BaHg2PAs (P4mm)

This crystal was derived from BaZn2PAs (P4mm; itself a randomly generated crystal) by replacing Zn by Sn, then replacing Sn by Hg.

We optimised the atoms and lattice with plane-wave r2SCAN in VASP, keeping the symmetry. For comparison we relaxed it with PBEsol (VASP) and the machine-learned potential PET-OMAD-S.

Computing times, on virtual CPUs of a shared Intel Xeon server
Method | k-points | One run
r2SCAN (VASP) | 7×7×6 | not given
r2SCAN (GPAW) | 7×7×6 | 62 s on 8 CPUs
PBEsol (VASP) | 7×7×6 | not given
LAK (VASP) | 7×7×6 | not given
HSE06 (VASP) | 4×4×3 | not given
PET-OMAD-S | n/a | under 1 s on 1 CPU
One run is the wall time to compute the 5-atom cell from scratch, at fixed geometry with those k-points, plus any analysis of its bands, orbitals and charges, which differs between methods.

The cell's proportions changed by 30% as it relaxed. A machine-learned potential finds that this structure, once disturbed, distorts and gains at least 60 meV per atom. The formation energy's elemental references include orthorhombic P. The density of states is a broadened average over interpolated bands, and can be 20% or more from the value at the Fermi level itself.

{"space_group": "P4mm (No. 99)", "abc_angstrom": [4.549, 4.549, 7.355], "angles": [90, 90, 90], "sites": [["P", "1b", 0.5, 0.5, 0.3897], ["Hg", "2c", 0, 0.5, 0.5635], ["As", "1a", 0, 0, 0.8282], ["Ba", "1b", 0.5, 0.5, 0.9553]]}

Property | Method and value
Formation energy (eV/atom) | r2SCAN gives −0.359, PBEsol gives −0.313, PET-OMAD-S gives −0.313
Volume per atom (Å³) | r2SCAN gives 30.44, PBEsol gives 29.28, PET-OMAD-S gives 29.43
Density of states at E_F (states/eV per atom) | r2SCAN gives 0.10, PBEsol gives 0.12

It has no band gap in r2SCAN.

At 0 K, PET-OMAD-S finds almost no stiffness against one strain.